Relaxed structures from a DFT study of a vacancy of Ga next to interstitial H in InGaZnO4 (P2/m); Ga and Zn ordered in rows

They can include metastable forms, forms that only their symmetry keeps from distorting, and reference structures, such as a clean host or a free molecule. Many lattices were held, and may come from another functional. Learned potentials proposed many of the starting structures, and made any amorphous part.

A supercell with the defect (11 Ga, 1 H, 12 In, 48 O and 12 Zn atoms, charge -2), relaxed in r2SCAN:
84
Lattice="1.6403 4.7527 -8.5799 1.5974 -6.6892 -8.6074 -9.9304 5.6838 -0.0275" pbc="T T T"
O -0.126 -0.046 -16.955
O -5.013 2.8 -16.851
O -1.795 0.889 -15.031
O -6.638 3.756 -14.914
Ga -5.008 2.804 -14.712
Zn -0.099 0.001 -14.578
O -5.02 2.811 -12.774
O -6.651 5.661 -12.798
O 1.606 -2.853 -12.666
O -3.348 -0.028 -12.704
O -0.077 0.016 -12.589
O -1.698 2.775 -12.57
In 1.63 0.95 -11.68
In -6.672 3.758 -11.674
In -0.064 -1.921 -11.62
In -5.027 0.907 -11.633
In -3.344 3.768 -11.583
In -1.692 0.939 -11.332
O -6.653 7.56 -10.656
O -0.08 -3.824 -10.626
O -1.724 -1.073 -10.568
O -5.055 -1.021 -10.553
O -3.475 1.895 -10.56
O -5.052 4.716 -10.641
O 1.643 -0.937 -10.514
O -6.712 1.861 -10.542
O 0.107 1.991 -10.537
O -1.655 4.744 -10.505
O -1.623 0.97 -8.766
Zn -0.061 -3.84 -8.662
Zn -4.998 4.747 -8.654
Zn -6.648 7.573 -8.679
Ga -5.048 -1.029 -8.596
Ga -6.682 1.833 -8.591
Ga -0.056 1.887 -8.593
Ga -8.296 4.713 -8.598
Ga -1.686 4.767 -8.578
Ga -3.352 7.584 -8.572
O -3.46 -1.993 -8.479
Zn -1.709 -0.964 -8.475
Zn -3.337 1.874 -8.481
O -5.105 0.833 -8.442
O -6.687 3.724 -8.391
O 0.073 -1.926 -8.318
O -8.292 0.9 -8.296
O 1.571 0.925 -8.322
O -0.08 3.768 -8.295
O -3.29 3.888 -8.335
O -4.962 6.673 -8.305
O -1.652 -1.156 -6.451
O -6.702 1.817 -6.455
O -3.453 2.017 -6.463
O -8.325 4.675 -6.455
O -5.04 -1.038 -6.435
O -0.109 1.841 -6.436
O -1.742 4.76 -6.397
O 0.012 -3.844 -6.309
O -4.952 4.813 -6.317
O -6.584 7.606 -6.29
Ga -0.033 -1.935 -6.164
Ga -8.302 0.891 -6.162
Zn -4.942 0.908 -6.054
Zn -6.618 3.752 -6.069
Ga -3.344 3.797 -6.122
Zn -8.302 6.6 -6.066
Zn -3.323 -1.925 -5.97
H -0.869 1.4 -5.992
Zn -0.062 3.813 -6.036
Ga -4.965 6.667 -6.028
O 0.027 -1.911 -4.218
O -3.321 3.811 -4.175
O -4.967 0.899 -4.071
O -1.624 0.964 -4.116
O -6.587 3.784 -4.086
O -8.257 6.661 -4.092
In -1.649 -0.92 -3.157
In -6.617 1.868 -3.072
In -3.277 1.872 -3.13
In -8.277 4.726 -3.098
In -0.029 1.891 -3.041
In -4.954 4.733 -3.008
O 0.015 -0.04 -2.019
O -4.949 2.793 -1.952
Zn -0.009 -0.026 -0.063

A supercell with the defect (11 Ga, 1 H, 12 In, 48 O and 12 Zn atoms, charge -2), relaxed in HSE06:
84
Lattice="1.6403 4.7527 -8.5799 1.5974 -6.6892 -8.6074 -9.9304 5.6838 -0.0275" pbc="T T T"
O -0.134 -0.052 -16.963
O -5.01 2.803 -16.856
O -1.804 0.877 -15.023
O -6.628 3.763 -14.906
Ga -5.005 2.806 -14.701
Zn -0.099 -0.004 -14.575
O -5.023 2.807 -12.766
O -6.653 5.662 -12.79
O 1.604 -2.851 -12.653
O -3.358 -0.031 -12.694
O -0.072 0.013 -12.582
O -1.697 2.782 -12.561
In 1.63 0.949 -11.678
In -6.673 3.758 -11.677
In -0.065 -1.919 -11.613
In -5.028 0.907 -11.622
In -3.344 3.767 -11.58
In -1.692 0.94 -11.349
O -5.053 4.712 -10.656
O -6.655 7.56 -10.669
O -0.08 -3.824 -10.636
O -1.726 -1.06 -10.579
O -5.055 -1.023 -10.558
O -3.464 1.889 -10.572
O 1.645 -0.937 -10.523
O -6.711 1.861 -10.549
O 0.098 1.984 -10.545
O -1.656 4.745 -10.513
Zn -0.06 -3.84 -8.668
O -1.616 0.974 -8.737
Zn -4.999 4.747 -8.663
Zn -6.648 7.575 -8.686
Ga -5.052 -1.031 -8.603
Ga -6.686 1.83 -8.598
Ga -0.054 1.886 -8.604
Ga -8.299 4.709 -8.611
Ga -1.692 4.765 -8.592
Ga -3.357 7.581 -8.579
O -3.472 -2.001 -8.482
Zn -1.706 -0.966 -8.473
O -5.116 0.826 -8.452
Zn -3.336 1.88 -8.477
O -6.695 3.719 -8.398
O -3.287 3.895 -8.352
O 0.081 -1.925 -8.33
O -8.288 0.902 -8.305
O 1.567 0.917 -8.335
O -0.088 3.765 -8.308
O -4.958 6.675 -8.328
O -1.645 -1.195 -6.453
O -6.712 1.817 -6.45
O -3.492 2.046 -6.464
O -5.047 -1.039 -6.426
O -0.083 1.854 -6.424
O -8.332 4.67 -6.447
O -1.751 4.753 -6.39
O 0.022 -3.846 -6.305
O -4.951 4.825 -6.31
O -6.573 7.612 -6.285
Ga -0.027 -1.942 -6.152
Ga -8.299 0.892 -6.152
Zn -6.62 3.752 -6.061
Ga -3.35 3.809 -6.106
Zn -8.291 6.594 -6.055
Zn -3.328 -1.934 -5.966
Zn -4.955 0.91 -6.041
H -0.839 1.414 -5.987
Zn -0.061 3.822 -6.028
Ga -4.966 6.669 -6.009
O 0.024 -1.914 -4.208
O -3.324 3.814 -4.163
O -4.967 0.9 -4.055
O -1.626 0.963 -4.097
O -6.587 3.784 -4.073
O -8.254 6.661 -4.078
In -1.649 -0.92 -3.152
In -6.617 1.868 -3.067
In -3.277 1.874 -3.127
In -8.277 4.726 -3.098
In -0.029 1.891 -3.043
In -4.955 4.733 -3.002
O 0.017 -0.041 -2.03
O -4.947 2.797 -1.959
Zn -0.008 -0.024 -0.071

A supercell with the defect (11 Ga, 1 H, 12 In, 48 O and 12 Zn atoms, charge -2), relaxed in PBEsol:
84
Lattice="1.6403 4.7527 -8.5799 1.5974 -6.6892 -8.6074 -9.9304 5.6838 -0.0275" pbc="T T T"
O -0.123 -0.045 -16.953
O -5.015 2.8 -16.851
O -1.792 0.886 -15.032
O -6.639 3.755 -14.917
Ga -5.006 2.806 -14.71
Zn -0.1 -0.006 -14.576
O -5.018 2.813 -12.772
O -6.65 5.663 -12.795
O 1.607 -2.851 -12.666
O -3.345 -0.027 -12.702
O -0.079 0.016 -12.59
O -1.696 2.776 -12.573
In 1.629 0.95 -11.679
In -6.671 3.76 -11.673
In -0.063 -1.92 -11.621
In -5.024 0.907 -11.635
In -3.341 3.769 -11.584
In -1.69 0.94 -11.327
O -6.654 7.56 -10.653
O -0.08 -3.828 -10.628
O -1.724 -1.076 -10.563
O -5.054 -1.021 -10.555
O -3.474 1.897 -10.554
O -5.049 4.717 -10.639
O 1.642 -0.936 -10.515
O -6.709 1.86 -10.545
O 0.106 1.993 -10.536
O -1.649 4.747 -10.512
O -1.627 0.967 -8.773
Zn -0.06 -3.841 -8.666
Zn -4.999 4.749 -8.654
Zn -6.651 7.574 -8.678
Ga -5.049 -1.03 -8.597
Ga -6.683 1.831 -8.593
Ga -0.06 1.883 -8.589
Ga -8.298 4.711 -8.598
Ga -1.686 4.768 -8.581
Ga -3.353 7.583 -8.574
O -3.459 -1.994 -8.479
Zn -1.709 -0.966 -8.477
Zn -3.336 1.877 -8.482
O -5.103 0.833 -8.44
O -6.685 3.725 -8.39
O 0.069 -1.929 -8.32
O -8.295 0.898 -8.299
O 1.57 0.927 -8.314
O -0.079 3.765 -8.29
O -3.291 3.889 -8.337
O -4.965 6.674 -8.302
O -1.655 -1.158 -6.456
O -6.704 1.82 -6.457
O -3.457 2.018 -6.469
O -8.328 4.675 -6.457
O -5.035 -1.036 -6.436
O -0.112 1.84 -6.418
O -1.741 4.757 -6.399
O 0.007 -3.85 -6.311
O -4.959 4.813 -6.321
O -6.586 7.607 -6.291
Ga -0.037 -1.94 -6.165
Ga -8.304 0.89 -6.16
Zn -4.949 0.912 -6.057
Zn -6.624 3.753 -6.068
Ga -3.349 3.798 -6.126
Zn -8.305 6.601 -6.066
Zn -3.322 -1.932 -5.97
Zn -0.06 3.809 -6.035
Ga -4.966 6.668 -6.028
H -0.867 1.401 -5.925
O 0.025 -1.912 -4.218
O -3.32 3.812 -4.178
O -4.965 0.899 -4.077
O -1.615 0.967 -4.143
O -6.588 3.784 -4.088
O -8.256 6.659 -4.093
In -1.648 -0.918 -3.161
In -6.615 1.869 -3.071
In -3.272 1.872 -3.139
In -8.277 4.726 -3.097
In -0.026 1.891 -3.043
In -4.954 4.733 -3.009
O 0.012 -0.038 -2.02
O -4.946 2.791 -1.956
Zn -0.01 -0.027 -0.065

A supercell with the defect (11 Ga, 1 H, 12 In, 48 O and 12 Zn atoms, charge -2), relaxed in RPBE:
84
Lattice="1.6403 4.7527 -8.5799 1.5974 -6.6892 -8.6074 -9.9304 5.6838 -0.0275" pbc="T T T"
O -0.123 -0.048 -16.953
O -5.015 2.804 -16.859
O -1.788 0.903 -15.031
O -6.648 3.749 -14.914
Ga -5.007 2.808 -14.711
Zn -0.101 -0.003 -14.572
O -5.015 2.818 -12.775
O -6.65 5.662 -12.798
O 1.607 -2.853 -12.673
O -3.335 -0.024 -12.705
O -0.086 0.02 -12.588
O -1.7 2.765 -12.579
In 1.63 0.951 -11.683
In -6.672 3.758 -11.673
In -0.063 -1.922 -11.624
In -5.024 0.907 -11.647
In -3.341 3.769 -11.585
In -1.691 0.939 -11.315
O -6.651 7.559 -10.65
O -0.08 -3.835 -10.628
O -1.724 -1.089 -10.557
O -5.055 -1.018 -10.552
O -3.488 1.9 -10.551
O -5.05 4.72 -10.634
O 1.639 -0.937 -10.513
O -6.713 1.855 -10.548
O 0.12 2.01 -10.541
O -1.643 4.745 -10.513
O -1.625 0.967 -8.817
Zn -0.062 -3.842 -8.663
Zn -6.653 7.574 -8.675
Ga -5.045 -1.027 -8.594
Ga -6.68 1.83 -8.598
Ga -0.063 1.884 -8.596
Ga -8.302 4.712 -8.597
Zn -4.999 4.747 -8.648
Ga -1.685 4.765 -8.581
Ga -3.35 7.585 -8.575
O -3.447 -1.988 -8.474
Zn -1.713 -0.955 -8.466
Zn -3.328 1.869 -8.476
O -5.09 0.842 -8.437
O -6.686 3.723 -8.396
O 0.055 -1.923 -8.323
O -8.293 0.899 -8.299
O 1.566 0.93 -8.313
O -0.078 3.762 -8.284
O -3.29 3.875 -8.34
O -4.964 6.675 -8.293
O -8.325 4.675 -6.458
O -1.643 -1.06 -6.421
O -5.033 -1.035 -6.437
O -6.69 1.812 -6.448
O -0.169 1.806 -6.431
O -3.364 1.977 -6.439
O -1.74 4.76 -6.394
O 0.005 -3.838 -6.31
O -4.947 4.803 -6.321
O -6.594 7.604 -6.288
Ga -0.046 -1.92 -6.168
Ga -8.302 0.89 -6.163
Zn -4.916 0.918 -6.067
Zn -6.62 3.751 -6.072
Ga -3.335 3.778 -6.127
Zn -8.33 6.608 -6.075
Zn -3.304 -1.908 -5.98
H -0.923 1.369 -5.954
Zn -0.068 3.783 -6.041
Ga -4.962 6.669 -6.033
O 0.033 -1.911 -4.224
O -1.621 0.969 -4.18
O -3.32 3.81 -4.18
O -4.965 0.897 -4.085
O -6.587 3.788 -4.092
O -8.257 6.661 -4.104
In -1.65 -0.914 -3.189
In -6.615 1.869 -3.077
In -3.271 1.869 -3.148
In -0.032 1.888 -3.056
In -8.277 4.728 -3.097
In -4.953 4.733 -3.011
O 0.004 -0.036 -2.025
O -4.946 2.787 -1.954
Zn -0.015 -0.028 -0.069
